Relaxed crystal structures

AuCrSe4 (P2/m), relaxed in r2SCAN:
{"group": "P2/m", "cell": {"a": 5.083, "b": 3.716, "c": 7.214, "beta": 91.78}, "sites": [["Au", "1a", 0, 0, 0], ["Cr", "1f", 0, 0.5, 0.5], ["Se", "2m", 0.3094, 0, 0.3955], ["Se", "2n", 0.2089, 0.5, 0.8253]]}

CrFeP4 (P2/m), relaxed in r2SCAN:
{"group": "P2/m", "cell": {"a": 5.025, "b": 2.801, "c": 5.845, "beta": 90.25}, "sites": [["Fe", "1a", 0, 0, 0], ["Cr", "1h", 0.5, 0.5, 0.5], ["P", "2m", 0.1587, 0, 0.3684], ["P", "2n", 0.3234, 0.5, 0.8826]]}

CrFeAs4 (P2/m), relaxed in r2SCAN:
{"group": "P2/m", "cell": {"a": 5.362, "b": 2.978, "c": 6.18, "beta": 90.11}, "sites": [["Fe", "1a", 0, 0, 0], ["Cr", "1h", 0.5, 0.5, 0.5], ["As", "2m", 0.1644, 0, 0.3604], ["As", "2n", 0.3179, 0.5, 0.8759]]}

CrOsAs4 (P2/m), relaxed in r2SCAN:
{"group": "P2/m", "cell": {"a": 5.413, "b": 3.056, "c": 6.292, "beta": 90.34}, "sites": [["Os", "1a", 0, 0, 0], ["Cr", "1h", 0.5, 0.5, 0.5], ["As", "2m", 0.1698, 0, 0.3689], ["As", "2n", 0.327, 0.5, 0.8715]]}

AuCrS4 (P2/m), relaxed in r2SCAN:
{"group": "P2/m", "cell": {"a": 4.763, "b": 3.518, "c": 6.984, "beta": 91.78}, "sites": [["Au", "1a", 0, 0, 0], ["Cr", "1f", 0, 0.5, 0.5], ["S", "2m", 0.3224, 0, 0.4082], ["S", "2n", 0.1965, 0.5, 0.8205]]}

AuCrS4 (P2/m), relaxed in HSE06:
{"group": "P2/m", "cell": {"a": 4.767, "b": 3.513, "c": 7.011, "beta": 91.23}, "sites": [["Au", "1a", 0, 0, 0], ["Cr", "1f", 0, 0.5, 0.5], ["S", "2m", 0.3246, 0, 0.4095], ["S", "2n", 0.1914, 0.5, 0.8208]]}

CrIrSe4 (P2/m), relaxed in r2SCAN:
{"group": "P2/m", "cell": {"a": 5.133, "b": 3.75, "c": 6.066, "beta": 89.65}, "sites": [["Ir", "1a", 0, 0, 0], ["Cr", "1h", 0.5, 0.5, 0.5], ["Se", "2m", 0.2265, 0, 0.363], ["Se", "2n", 0.2747, 0.5, 0.8645]]}

RbCrF4 (P4/mmm), relaxed in r2SCAN:
{"group": "P4/mmm", "cell": {"a": 3.818, "c": 6.411}, "sites": [["Rb", "1d", 0.5, 0.5, 0.5], ["Cr", "1a", 0, 0, 0], ["F", "2f", 0, 0.5, 0], ["F", "2g", 0, 0, 0.293]]}

TlCrF4 (P4/mmm), relaxed in r2SCAN:
{"group": "P4/mmm", "cell": {"a": 3.806, "c": 6.415}, "sites": [["Tl", "1d", 0.5, 0.5, 0.5], ["Cr", "1a", 0, 0, 0], ["F", "2f", 0, 0.5, 0], ["F", "2g", 0, 0, 0.2935]]}

InCrF4 (P4/mmm), relaxed in r2SCAN:
{"group": "P4/mmm", "cell": {"a": 3.801, "c": 6.423}, "sites": [["In", "1d", 0.5, 0.5, 0.5], ["Cr", "1a", 0, 0, 0], ["F", "2f", 0, 0.5, 0], ["F", "2g", 0, 0, 0.2936]]}

BaCrH4 (P4/mmm), relaxed in r2SCAN:
{"group": "P4/mmm", "cell": {"a": 3.699, "c": 5.311}, "sites": [["Ba", "1d", 0.5, 0.5, 0.5], ["Cr", "1a", 0, 0, 0], ["H", "2f", 0, 0.5, 0], ["H", "2g", 0, 0, 0.323]]}

CrRuP4 (P2/m), relaxed in r2SCAN:
{"group": "P2/m", "cell": {"a": 5.106, "b": 2.904, "c": 5.977, "beta": 90.51}, "sites": [["Ru", "1a", 0, 0, 0], ["Cr", "1h", 0.5, 0.5, 0.5], ["P", "2m", 0.1621, 0, 0.3772], ["P", "2n", 0.3352, 0.5, 0.8786]]}

CrNbO4 (Cmmm), relaxed in r2SCAN:
{"group": "Cmmm", "cell": {"a": 6.463, "b": 6.571, "c": 3.057}, "sites": [["Cr", "2a", 0, 0, 0], ["Nb", "2c", 0.5, 0, 0.5], ["O", "4i", 0, 0.3042, 0], ["O", "4h", 0.1961, 0, 0.5]]}

CrAsO4 (Cmmm), relaxed in r2SCAN:
{"group": "Cmmm", "cell": {"a": 6.169, "b": 6.403, "c": 2.884}, "sites": [["Cr", "2a", 0, 0, 0], ["As", "2c", 0.5, 0, 0.5], ["O", "4i", 0, 0.3131, 0], ["O", "4h", 0.2095, 0, 0.5]]}
